Relaxed structures from a DFT study of Ru at the Σ3 (110) twist grain boundary in bcc Mo

They can include metastable forms and reference structures, such as a clean host or a free molecule. Learned potentials proposed many of the starting structures, and made any amorphous part.

A periodic cell (Mo155Ru), relaxed in r2SCAN with the first 24 atoms held:
156
Lattice="7.7178 5.4573 0 -7.7178 5.4573 0 -1.2939 -1.0299 29.1011" pbc="T T T"
Mo -3.859 4.106 0.008
Mo 3.859 4.106 0.008
Mo -3.859 6.834 0.008
Mo 3.859 6.834 0.008
Mo -1.278 2.285 0.075
Mo 1.276 3.164 0.08
Mo -1.278 5.014 0.075
Mo 6.44 5.014 0.075
Mo -6.442 5.892 0.08
Mo 1.276 5.893 0.08
Mo -1.278 7.742 0.075
Mo 1.276 8.621 0.08
Mo -3.873 1.317 26.81
Mo 1.288 2.204 26.816
Mo -3.873 4.046 26.81
Mo 3.845 4.046 26.81
Mo -6.43 4.932 26.816
Mo 1.288 4.933 26.816
Mo -3.873 6.774 26.81
Mo 1.288 7.661 26.816
Mo -1.293 0.379 26.88
Mo -1.293 3.108 26.88
Mo -1.293 5.836 26.88
Mo -1.293 8.565 26.88
Mo 0 1.363 2.287
Mo 2.575 2.279 2.275
Mo -2.574 3.182 2.273
Mo 0 4.092 2.288
Mo -5.143 5.007 2.273
Mo 2.575 5.007 2.274
Mo -2.574 5.911 2.274
Mo 5.144 5.911 2.275
Mo 0 6.821 2.287
Mo 2.575 7.736 2.274
Mo -2.574 8.64 2.273
Mo 0 9.55 2.288
Mo -1.288 2.279 4.504
Mo 1.288 3.183 4.503
Mo -3.859 4.096 4.499
Mo 3.859 4.096 4.499
Mo -1.287 5.008 4.503
Mo 6.43 5.008 4.503
Mo -6.431 5.912 4.503
Mo 1.288 5.912 4.503
Mo -3.859 6.825 4.497
Mo 3.859 6.824 4.497
Mo -1.288 7.736 4.504
Mo 1.287 8.64 4.503
Mo -0.001 1.369 6.733
Mo 2.574 2.277 6.736
Mo -2.576 3.188 6.732
Mo -0.002 4.097 6.734
Mo -5.143 5.006 6.733
Mo 2.574 5.006 6.734
Mo -2.577 5.918 6.735
Mo 5.142 5.917 6.734
Mo -0.001 6.826 6.733
Mo 2.575 7.734 6.737
Mo -2.576 8.646 6.732
Mo -0.001 9.555 6.734
Mo -1.289 2.282 8.966
Mo 1.286 3.187 8.963
Mo -3.861 4.098 8.971
Mo 3.857 4.099 8.972
Mo -1.29 5.011 8.961
Mo 6.428 5.011 8.965
Mo -6.432 5.915 8.965
Mo 1.285 5.913 8.964
Mo -3.859 6.83 8.967
Mo 3.856 6.825 8.966
Mo -1.289 7.742 8.966
Mo 1.286 8.644 8.96
Mo -0.001 1.373 11.184
Mo 2.568 2.278 11.198
Mo -2.58 3.187 11.183
Mo -0.004 4.098 11.183
Mo -5.143 5.01 11.184
Mo 2.572 5.009 11.197
Mo -2.576 5.916 11.191
Mo 5.146 5.92 11.2
Mo -0.002 6.831 11.175
Mo 2.571 7.739 11.192
Mo -2.576 8.647 11.197
Mo 0 9.564 11.184
Mo -1.27 2.302 13.407
Mo 1.274 3.176 13.397
Mo -1.278 5.028 13.377
Mo 6.444 5.036 13.394
Mo -6.451 5.912 13.411
Mo 1.276 5.907 13.388
Mo -1.279 7.758 13.384
Mo 1.275 8.641 13.386
Mo -3.861 4.086 13.45
Mo 3.858 4.086 13.455
Mo -3.868 6.808 13.457
Mo 3.864 6.821 13.458
Ru -0.007 1.316 15.677
Mo -2.592 2.221 15.735
Mo 2.559 3.096 15.749
Mo -0.016 4.067 15.682
Mo -2.579 4.94 15.744
Mo 5.144 4.952 15.74
Mo -5.136 5.827 15.742
Mo -0.005 6.773 15.678
Mo -2.587 7.676 15.745
Mo 0.006 9.477 15.684
Mo -5.15 3.109 15.754
Mo 2.574 5.831 15.751
Mo -1.292 0.39 17.933
Mo 1.279 2.214 17.933
Mo -1.282 3.107 17.928
Mo -3.863 4.028 17.947
Mo 3.854 4.028 17.948
Mo 1.276 4.94 17.939
Mo -6.447 4.955 17.929
Mo -1.291 5.849 17.94
Mo -3.866 6.759 17.95
Mo 1.28 7.67 17.942
Mo -1.288 8.579 17.939
Mo 3.858 6.754 17.95
Mo -0.006 1.302 20.15
Mo -2.573 2.214 20.156
Mo -5.154 3.123 20.157
Mo 2.568 3.121 20.17
Mo -0.005 4.029 20.152
Mo -2.573 4.938 20.158
Mo 5.141 4.94 20.17
Mo -5.154 5.848 20.156
Mo 2.567 5.849 20.161
Mo -0.007 6.76 20.158
Mo -2.576 7.67 20.161
Mo -0.008 9.49 20.152
Mo -1.291 0.391 22.395
Mo -3.865 1.306 22.392
Mo 1.277 2.208 22.39
Mo -1.291 3.119 22.398
Mo -3.864 4.033 22.391
Mo 3.854 4.033 22.39
Mo -6.441 4.937 22.391
Mo 1.277 4.937 22.394
Mo -1.292 5.848 22.397
Mo -3.863 6.76 22.392
Mo 1.277 7.665 22.391
Mo -1.291 8.576 22.401
Mo -0.008 1.304 24.616
Mo -2.577 2.207 24.615
Mo -5.153 3.122 24.605
Mo 2.565 3.122 24.605
Mo -7.726 4.033 24.615
Mo -0.008 4.032 24.615
Mo -2.576 4.935 24.616
Mo 5.141 4.936 24.616
Mo -5.153 5.851 24.604
Mo 2.565 5.851 24.603
Mo -0.008 6.761 24.617
Mo -2.577 7.664 24.614

A periodic cell (Mo155Ru), relaxed in r2SCAN with the first 24 atoms held:
156
Lattice="7.7178 5.4573 0 -7.7178 5.4573 0 -1.2939 -1.0299 29.1011" pbc="T T T"
Mo -3.859 4.106 0.008
Mo 3.859 4.106 0.008
Mo -3.859 6.834 0.008
Mo 3.859 6.834 0.008
Mo -1.278 2.285 0.075
Mo 1.276 3.164 0.08
Mo -1.278 5.014 0.075
Mo 6.44 5.014 0.075
Mo -6.442 5.892 0.08
Mo 1.276 5.893 0.08
Mo -1.278 7.742 0.075
Mo 1.276 8.621 0.08
Mo -3.873 1.317 26.81
Mo 1.288 2.204 26.816
Mo -3.873 4.046 26.81
Mo 3.845 4.046 26.81
Mo -6.43 4.932 26.816
Mo 1.288 4.933 26.816
Mo -3.873 6.774 26.81
Mo 1.288 7.661 26.816
Mo -1.293 0.379 26.88
Mo -1.293 3.108 26.88
Mo -1.293 5.836 26.88
Mo -1.293 8.565 26.88
Mo 0 1.362 2.287
Mo 2.575 2.277 2.274
Mo -2.574 3.181 2.274
Mo 0 4.091 2.288
Mo -5.143 5.006 2.273
Mo 2.575 5.006 2.274
Mo -2.574 5.91 2.274
Mo 5.145 5.91 2.275
Mo 0 6.82 2.287
Mo 2.574 7.734 2.275
Mo -2.574 8.638 2.273
Mo 0 9.548 2.288
Mo -1.288 2.276 4.506
Mo 1.287 3.181 4.503
Mo -3.859 4.093 4.499
Mo 3.858 4.094 4.499
Mo -1.288 5.006 4.504
Mo 6.429 5.005 4.504
Mo -6.43 5.91 4.504
Mo 1.287 5.91 4.505
Mo -3.859 6.822 4.497
Mo 3.859 6.822 4.498
Mo -1.289 7.734 4.505
Mo 1.287 8.639 4.503
Mo -0.003 1.364 6.733
Mo 2.574 2.274 6.737
Mo -2.577 3.185 6.73
Mo -0.002 4.094 6.736
Mo -5.144 5.003 6.735
Mo 2.574 5.003 6.732
Mo -2.577 5.915 6.735
Mo 5.141 5.914 6.734
Mo -0.001 6.824 6.733
Mo 2.573 7.732 6.736
Mo -2.577 8.642 6.734
Mo -0.002 9.552 6.734
Mo -1.289 2.278 8.964
Mo 1.283 3.186 8.955
Mo -3.86 4.097 8.973
Mo 3.854 4.093 8.972
Mo -1.288 5.005 8.956
Mo 6.425 5.003 8.968
Mo -6.431 5.913 8.968
Mo 1.284 5.913 8.963
Mo -3.862 6.824 8.975
Mo 3.856 6.823 8.966
Mo -1.292 7.735 8.969
Mo 1.287 8.644 8.967
Mo 0 1.371 11.178
Mo 2.569 2.279 11.198
Mo -2.58 3.186 11.192
Mo -0.004 4.098 11.18
Mo -5.14 5.017 11.204
Mo 2.572 5.004 11.192
Mo -2.578 5.913 11.198
Mo 5.141 5.913 11.189
Mo -0.006 6.824 11.179
Mo 2.57 7.734 11.19
Mo -2.585 8.629 11.204
Mo -0.003 9.555 11.18
Mo -1.279 2.3 13.38
Mo 1.288 3.167 13.389
Mo -3.871 4.059 13.449
Mo 3.866 4.104 13.447
Mo -1.296 5.034 13.383
Mo 6.432 5.021 13.378
Mo -6.45 5.899 13.393
Mo 1.273 5.9 13.385
Mo -1.272 7.759 13.389
Mo 1.282 8.636 13.386
Ru -3.864 6.811 13.453
Mo 3.857 6.81 13.454
Mo 0.003 1.304 15.673
Mo -2.586 2.212 15.741
Mo 2.58 3.094 15.738
Mo -0.004 4.04 15.676
Mo -2.587 4.943 15.733
Mo 5.131 4.936 15.743
Mo -5.134 5.827 15.724
Mo 2.575 5.829 15.747
Mo -0.014 6.775 15.675
Mo -2.594 7.665 15.719
Mo -0.005 9.497 15.681
Mo -5.142 3.101 15.755
Mo -1.29 0.387 17.939
Mo 1.284 2.206 17.931
Mo -1.288 3.116 17.934
Mo -3.864 4.028 17.946
Mo 3.857 4.02 17.945
Mo -6.442 4.94 17.948
Mo 1.279 4.937 17.933
Mo -1.294 5.848 17.933
Mo -3.861 6.752 17.944
Mo 1.28 7.668 17.94
Mo -1.286 8.573 17.947
Mo 3.856 6.752 17.953
Mo -0.008 1.301 20.158
Mo -2.575 2.213 20.16
Mo -5.152 3.114 20.165
Mo 2.566 3.114 20.16
Mo -0.006 4.027 20.153
Mo -2.574 4.94 20.162
Mo 5.143 4.94 20.166
Mo -5.151 5.844 20.159
Mo 2.567 5.842 20.16
Mo -0.005 6.755 20.158
Mo -2.575 7.668 20.16
Mo -0.006 9.485 20.154
Mo -1.29 0.389 22.396
Mo -3.863 1.302 22.393
Mo 1.278 2.206 22.391
Mo -1.291 3.118 22.399
Mo -3.864 4.031 22.392
Mo 3.855 4.031 22.392
Mo -6.44 4.934 22.393
Mo 1.278 4.934 22.392
Mo -1.292 5.846 22.397
Mo -3.863 6.76 22.393
Mo 1.277 7.662 22.39
Mo -1.291 8.575 22.399
Mo -0.008 1.303 24.617
Mo -2.576 2.206 24.616
Mo -5.152 3.121 24.606
Mo 2.565 3.121 24.606
Mo -7.726 4.031 24.615
Mo -0.008 4.031 24.615
Mo -2.576 4.934 24.617
Mo 5.141 4.934 24.617
Mo -5.153 5.85 24.605
Mo 2.565 5.85 24.605
Mo -0.008 6.76 24.617
Mo -2.576 7.663 24.616

A periodic cell (Mo155Ru), relaxed in r2SCAN with the first 24 atoms held:
156
Lattice="7.7178 5.4573 0 -7.7178 5.4573 0 -1.2939 -1.0299 29.1011" pbc="T T T"
Mo -3.859 4.106 0.008
Mo 3.859 4.106 0.008
Mo -3.859 6.834 0.008
Mo 3.859 6.834 0.008
Mo -1.278 2.285 0.075
Mo 1.276 3.164 0.08
Mo -1.278 5.014 0.075
Mo 6.44 5.014 0.075
Mo -6.442 5.892 0.08
Mo 1.276 5.893 0.08
Mo -1.278 7.742 0.075
Mo 1.276 8.621 0.08
Mo -3.873 1.317 26.81
Mo 1.288 2.204 26.816
Mo -3.873 4.046 26.81
Mo 3.845 4.046 26.81
Mo -6.43 4.932 26.816
Mo 1.288 4.933 26.816
Mo -3.873 6.774 26.81
Mo 1.288 7.661 26.816
Mo -1.293 0.379 26.88
Mo -1.293 3.108 26.88
Mo -1.293 5.836 26.88
Mo -1.293 8.565 26.88
Mo -0.002 1.366 2.287
Mo 2.574 2.28 2.275
Mo -2.575 3.184 2.274
Mo -0.002 4.094 2.287
Mo -5.144 5.009 2.274
Mo 2.573 5.009 2.274
Mo -2.575 5.912 2.274
Mo 5.143 5.913 2.274
Mo -0.001 6.823 2.287
Mo 2.573 7.737 2.275
Mo -2.575 8.642 2.274
Mo -0.001 9.551 2.287
Mo -1.291 2.283 4.505
Mo 1.285 3.187 4.503
Mo -3.862 4.099 4.499
Mo 3.856 4.1 4.5
Mo -1.291 5.011 4.503
Mo 6.428 5.012 4.504
Mo -6.433 5.915 4.504
Mo 1.285 5.915 4.504
Mo -3.862 6.828 4.498
Mo 3.856 6.829 4.499
Mo -1.29 7.74 4.505
Mo 1.285 8.644 4.504
Mo -0.005 1.374 6.733
Mo 2.571 2.282 6.737
Mo -2.58 3.195 6.733
Mo -0.005 4.103 6.735
Mo -5.148 5.01 6.736
Mo 2.572 5.013 6.735
Mo -2.58 5.922 6.734
Mo 5.136 5.923 6.734
Mo -0.005 6.831 6.734
Mo 2.571 7.74 6.735
Mo -2.58 8.652 6.731
Mo -0.004 9.56 6.735
Mo -1.295 2.289 8.966
Mo 1.283 3.192 8.957
Mo -3.866 4.106 8.971
Mo 3.852 4.107 8.969
Mo -1.295 5.018 8.968
Mo 6.423 5.019 8.964
Mo -6.437 5.921 8.966
Mo 1.281 5.922 8.966
Mo -3.869 6.837 8.961
Mo 3.856 6.842 8.976
Mo -1.295 7.746 8.966
Mo 1.278 8.647 8.968
Mo -0.011 1.384 11.184
Mo 2.567 2.289 11.196
Mo -2.568 3.216 11.212
Mo 0.001 4.101 11.167
Mo -5.15 5.02 11.194
Mo 2.564 5.018 11.192
Mo -2.591 5.928 11.185
Mo 5.137 5.927 11.194
Mo -0.016 6.825 11.188
Mo 2.567 7.747 11.197
Mo -2.579 8.65 11.192
Mo -0.008 9.566 11.18
Ru -1.256 5.067 13.348
Mo -1.292 2.31 13.396
Mo 1.252 3.2 13.384
Mo 3.85 4.09 13.45
Mo 6.432 5.04 13.387
Mo -6.447 5.921 13.392
Mo 1.28 5.919 13.391
Mo -3.839 6.808 13.444
Mo 3.864 6.827 13.446
Mo -1.288 7.778 13.386
Mo 1.257 8.635 13.382
Mo -3.874 4.08 13.467
Mo -0.01 1.307 15.682
Mo -5.146 3.098 15.743
Mo 2.56 3.088 15.743
Mo -0.018 4.019 15.683
Mo -2.564 4.934 15.685
Mo 5.123 4.931 15.742
Mo 2.565 5.825 15.743
Mo -0.028 6.762 15.65
Mo -2.601 7.682 15.749
Mo -0.011 9.496 15.68
Mo -2.598 2.204 15.751
Mo -5.137 5.818 15.753
Mo -1.297 0.379 17.944
Mo 1.274 2.201 17.943
Mo -1.296 3.114 17.931
Mo -6.444 4.931 17.941
Mo 1.265 4.934 17.926
Mo -1.306 5.835 17.926
Mo -3.863 6.737 17.942
Mo 1.268 7.659 17.938
Mo -1.296 8.563 17.939
Mo -3.872 4.012 17.952
Mo 3.843 4.02 17.952
Mo 3.845 6.743 17.951
Mo -0.013 1.294 20.156
Mo -2.582 2.203 20.165
Mo -5.157 3.108 20.16
Mo 2.559 3.109 20.157
Mo -0.014 4.023 20.153
Mo -2.58 4.932 20.16
Mo 5.136 4.932 20.162
Mo -5.158 5.836 20.163
Mo 2.558 5.838 20.162
Mo -0.012 6.749 20.152
Mo -2.582 7.661 20.161
Mo -0.013 9.478 20.157
Mo -1.296 0.384 22.399
Mo -3.868 1.298 22.39
Mo 1.273 2.201 22.392
Mo -1.296 3.113 22.398
Mo -3.869 4.025 22.393
Mo 3.85 4.026 22.393
Mo -6.444 4.929 22.39
Mo 1.273 4.929 22.391
Mo -1.297 5.841 22.398
Mo -3.868 6.755 22.391
Mo 1.272 7.657 22.393
Mo -1.295 8.57 22.398
Mo -0.01 1.3 24.616
Mo -2.579 2.203 24.617
Mo -5.154 3.118 24.604
Mo 2.562 3.118 24.605
Mo -7.729 4.029 24.617
Mo -0.01 4.029 24.617
Mo -2.578 4.932 24.615
Mo 5.139 4.932 24.615
Mo -5.155 5.847 24.605
Mo 2.562 5.847 24.606
Mo -0.01 6.758 24.616
Mo -2.579 7.66 24.616

A periodic cell (Mo155Ru), relaxed in r2SCAN with the first 24 atoms held:
156
Lattice="7.7178 5.4573 0 -7.7178 5.4573 0 -1.2939 -1.0299 29.1011" pbc="T T T"
Mo -3.859 4.106 0.008
Mo 3.859 4.106 0.008
Mo -3.859 6.834 0.008
Mo 3.859 6.834 0.008
Mo -1.278 2.285 0.075
Mo 1.276 3.164 0.08
Mo -1.278 5.014 0.075
Mo 6.44 5.014 0.075
Mo -6.442 5.892 0.08
Mo 1.276 5.893 0.08
Mo -1.278 7.742 0.075
Mo 1.276 8.621 0.08
Mo -3.873 1.317 26.81
Mo 1.288 2.204 26.816
Mo -3.873 4.046 26.81
Mo 3.845 4.046 26.81
Mo -6.43 4.932 26.816
Mo 1.288 4.933 26.816
Mo -3.873 6.774 26.81
Mo 1.288 7.661 26.816
Mo -1.293 0.379 26.88
Mo -1.293 3.108 26.88
Mo -1.293 5.836 26.88
Mo -1.293 8.565 26.88
Mo -0.002 1.365 2.287
Mo 2.573 2.28 2.275
Mo -2.575 3.184 2.274
Mo -0.002 4.094 2.288
Mo -5.145 5.009 2.275
Mo 2.573 5.009 2.274
Mo -2.576 5.912 2.275
Mo 5.142 5.913 2.275
Mo -0.002 6.823 2.287
Mo 2.573 7.737 2.275
Mo -2.575 8.641 2.274
Mo -0.002 9.551 2.288
Mo -1.291 2.283 4.505
Mo 1.284 3.187 4.503
Mo -3.863 4.099 4.499
Mo 3.855 4.099 4.499
Mo -1.292 5.011 4.504
Mo 6.426 5.011 4.504
Mo -6.433 5.915 4.504
Mo 1.284 5.915 4.504
Mo -3.863 6.828 4.498
Mo 3.855 6.828 4.498
Mo -1.292 7.74 4.505
Mo 1.284 8.644 4.503
Mo -0.007 1.375 6.734
Mo 2.569 2.282 6.736
Mo -2.582 3.194 6.733
Mo -0.006 4.102 6.737
Mo -5.15 5.012 6.735
Mo 2.569 5.011 6.734
Mo -2.582 5.922 6.734
Mo 5.137 5.923 6.735
Mo -0.007 6.831 6.734
Mo 2.569 7.74 6.736
Mo -2.582 8.65 6.733
Mo -0.006 9.559 6.736
Mo -1.295 2.288 8.966
Mo 1.278 3.194 8.961
Mo -3.867 4.106 8.973
Mo 3.85 4.104 8.969
Mo -1.298 5.017 8.964
Mo 6.422 5.019 8.964
Mo -6.438 5.922 8.966
Mo 1.279 5.923 8.963
Mo -3.868 6.832 8.972
Mo 3.851 6.835 8.969
Mo -1.297 7.746 8.97
Mo 1.279 8.651 8.964
Mo -0.011 1.385 11.178
Mo 2.565 2.283 11.2
Mo -2.588 3.195 11.194
Mo -0.013 4.11 11.177
Mo -5.163 5.019 11.206
Mo 2.564 5.018 11.187
Mo -2.59 5.921 11.206
Mo 5.136 5.923 11.191
Mo -0.014 6.835 11.178
Mo 2.566 7.749 11.193
Mo -2.582 8.654 11.189
Mo -0.003 9.574 11.188
Mo -1.283 2.304 13.39
Mo 1.264 3.187 13.379
Mo -1.288 5.034 13.389
Mo 6.446 5.04 13.38
Mo -6.421 5.916 13.447
Mo 1.266 5.917 13.387
Mo -3.876 6.835 13.449
Mo -1.293 7.77 13.39
Mo 1.261 8.625 13.382
Mo -3.883 4.093 13.482
Mo 3.851 4.09 13.45
Mo 3.851 6.816 13.451
Mo -0.017 1.32 15.664
Mo -2.603 2.211 15.748
Mo -5.15 3.08 15.747
Mo 2.562 3.092 15.735
Mo 0.002 4.026 15.687
Mo -2.58 4.929 15.739
Mo 5.128 4.929 15.739
Mo 2.568 5.817 15.746
Mo -0.01 6.764 15.684
Mo -2.609 7.647 15.745
Mo 0.018 9.502 15.688
Ru -5.119 5.786 15.783
Mo -1.29 0.377 17.939
Mo 1.29 2.182 17.919
Mo -1.292 3.107 17.935
Mo -3.874 4.03 17.942
Mo 3.849 4.012 17.945
Mo -6.453 4.928 17.947
Mo 1.276 4.928 17.938
Mo -1.295 5.837 17.94
Mo 3.85 6.747 17.948
Mo 1.278 7.663 17.94
Mo -1.293 8.566 17.936
Mo -3.859 6.755 17.961
Mo -0.005 4.013 20.148
Mo -0.01 1.293 20.154
Mo -2.581 2.209 20.157
Mo -5.155 3.109 20.16
Mo 2.562 3.109 20.16
Mo -2.579 4.935 20.159
Mo 5.139 4.935 20.159
Mo -5.155 5.838 20.157
Mo 2.563 5.836 20.161
Mo -0.009 6.748 20.156
Mo -2.576 7.664 20.169
Mo -0.013 9.477 20.165
Mo -1.294 0.387 22.398
Mo -3.865 1.297 22.391
Mo 1.276 2.2 22.392
Mo -1.294 3.114 22.397
Mo -3.866 4.027 22.392
Mo 3.852 4.027 22.394
Mo -6.442 4.93 22.391
Mo 1.275 4.93 22.391
Mo -1.292 5.84 22.398
Mo -3.866 6.755 22.391
Mo 1.276 7.657 22.394
Mo -1.294 8.571 22.394
Mo -0.009 1.3 24.616
Mo -2.578 2.203 24.616
Mo -5.153 3.118 24.604
Mo 2.563 3.118 24.604
Mo -7.728 4.029 24.616
Mo -0.009 4.029 24.616
Mo -2.578 4.932 24.616
Mo 5.14 4.932 24.615
Mo -5.154 5.847 24.606
Mo 2.564 5.847 24.605
Mo -0.01 6.757 24.614
Mo -2.578 7.661 24.616

A periodic cell (Mo155Ru), relaxed in r2SCAN with the first 24 atoms held:
156
Lattice="7.7178 5.4573 0 -7.7178 5.4573 0 -1.2939 -1.0299 29.1011" pbc="T T T"
Mo -3.859 4.106 0.008
Mo 3.859 4.106 0.008
Mo -3.859 6.834 0.008
Mo 3.859 6.834 0.008
Mo -1.278 2.285 0.075
Mo 1.276 3.164 0.08
Mo -1.278 5.014 0.075
Mo 6.44 5.014 0.075
Mo -6.442 5.892 0.08
Mo 1.276 5.893 0.08
Mo -1.278 7.742 0.075
Mo 1.276 8.621 0.08
Mo -3.873 1.317 26.81
Mo 1.288 2.204 26.816
Mo -3.873 4.046 26.81
Mo 3.845 4.046 26.81
Mo -6.43 4.932 26.816
Mo 1.288 4.933 26.816
Mo -3.873 6.774 26.81
Mo 1.288 7.661 26.816
Mo -1.293 0.379 26.88
Mo -1.293 3.108 26.88
Mo -1.293 5.836 26.88
Mo -1.293 8.565 26.88
Mo 0 1.356 2.288
Mo 2.574 2.27 2.274
Mo -2.574 3.174 2.275
Mo 0 4.084 2.287
Mo -5.143 4.999 2.274
Mo 2.575 4.999 2.275
Mo -2.574 5.903 2.274
Mo 5.144 5.903 2.274
Mo 0 6.813 2.287
Mo 2.574 7.728 2.274
Mo -2.574 8.632 2.275
Mo 0 9.542 2.287
Mo -1.288 2.264 4.504
Mo 1.288 3.168 4.504
Mo -3.858 4.08 4.498
Mo 3.859 4.08 4.499
Mo -1.288 4.993 4.505
Mo 6.43 4.993 4.505
Mo -6.43 5.896 4.503
Mo 1.287 5.896 4.503
Mo -3.859 6.809 4.499
Mo 3.859 6.809 4.5
Mo -1.288 7.721 4.505
Mo 1.287 8.625 4.504
Mo -0.001 1.346 6.735
Mo 2.574 2.254 6.735
Mo -2.576 3.167 6.736
Mo -0.001 4.074 6.733
Mo -5.144 4.984 6.735
Mo 2.575 4.983 6.736
Mo -2.575 5.897 6.734
Mo 5.14 5.893 6.734
Mo -0.002 6.803 6.735
Mo 2.574 7.712 6.733
Mo -2.577 8.624 6.733
Mo -0.001 9.532 6.734
Mo -1.291 2.255 8.959
Mo 1.286 3.158 8.965
Mo -3.856 4.067 8.962
Mo 3.853 4.062 8.976
Mo -1.289 4.984 8.966
Mo 6.428 4.982 8.966
Mo -6.431 5.886 8.966
Mo 1.286 5.885 8.963
Mo -3.86 6.799 8.971
Mo 3.857 6.797 8.97
Mo -1.287 7.715 8.969
Mo 1.286 8.615 8.964
Mo -0.01 1.347 11.166
Mo 2.558 2.226 11.214
Mo -2.576 3.154 11.197
Mo 0.002 4.063 11.185
Mo -5.135 4.972 11.182
Mo 2.571 4.973 11.195
Mo -2.577 5.882 11.194
Mo 5.143 5.882 11.192
Mo -0.001 6.795 11.179
Mo 2.57 7.709 11.192
Mo -2.577 8.61 11.198
Mo 0.007 9.536 11.187
Ru -6.469 5.829 13.348
Mo -1.257 2.246 13.379
Mo 1.287 3.134 13.402
Mo -3.884 4.071 13.445
Mo -1.277 4.984 13.387
Mo 6.429 4.987 13.387
Mo 1.279 5.865 13.39
Mo -1.264 7.728 13.377
Mo 1.279 8.583 13.387
Mo 3.845 4.051 13.451
Mo -3.853 6.797 13.471
Mo 3.859 6.79 13.451
Mo 0.005 1.34 15.68
Mo -2.575 2.243 15.738
Mo -0.003 4.052 15.679
Mo -2.596 4.971 15.748
Mo 5.138 4.966 15.739
Mo -5.169 5.868 15.689
Mo 2.581 5.86 15.749
Mo -0.002 6.781 15.678
Mo -2.585 7.691 15.738
Mo 0.011 9.515 15.654
Mo -5.132 3.114 15.751
Mo 2.587 3.134 15.764
Mo -1.279 0.406 17.927
Mo 1.281 2.228 17.932
Mo -1.288 3.139 17.943
Mo -3.866 4.057 17.941
Mo -6.426 4.964 17.925
Mo 1.282 4.963 17.945
Mo -1.288 5.865 17.94
Mo 1.282 7.693 17.938
Mo -1.281 8.595 17.939
Mo 3.862 4.051 17.953
Mo -3.858 6.781 17.952
Mo 3.863 6.775 17.951
Mo -0.002 1.315 20.153
Mo -2.572 2.23 20.157
Mo -5.148 3.134 20.16
Mo 2.569 3.135 20.165
Mo -0.003 4.045 20.156
Mo -2.573 4.959 20.163
Mo 5.148 4.958 20.163
Mo -5.15 5.863 20.159
Mo 2.569 5.863 20.162
Mo -0.004 6.775 20.157
Mo -2.573 7.687 20.16
Mo -0.004 9.504 20.153
Mo -1.289 0.402 22.398
Mo -3.861 1.315 22.393
Mo 1.279 2.218 22.392
Mo -1.289 3.13 22.398
Mo -3.861 4.043 22.391
Mo 3.857 4.043 22.391
Mo -6.437 4.947 22.391
Mo 1.279 4.947 22.393
Mo -1.29 5.859 22.397
Mo -3.861 6.773 22.393
Mo 1.279 7.676 22.391
Mo -1.288 8.588 22.4
Mo -0.007 1.309 24.616
Mo -2.575 2.213 24.616
Mo -5.151 3.128 24.606
Mo 2.566 3.128 24.606
Mo -7.725 4.038 24.616
Mo -0.007 4.038 24.615
Mo -2.576 4.941 24.616
Mo 5.143 4.942 24.617
Mo -5.152 5.856 24.604
Mo 2.567 5.856 24.604
Mo -0.007 6.766 24.617
Mo -2.576 7.67 24.615
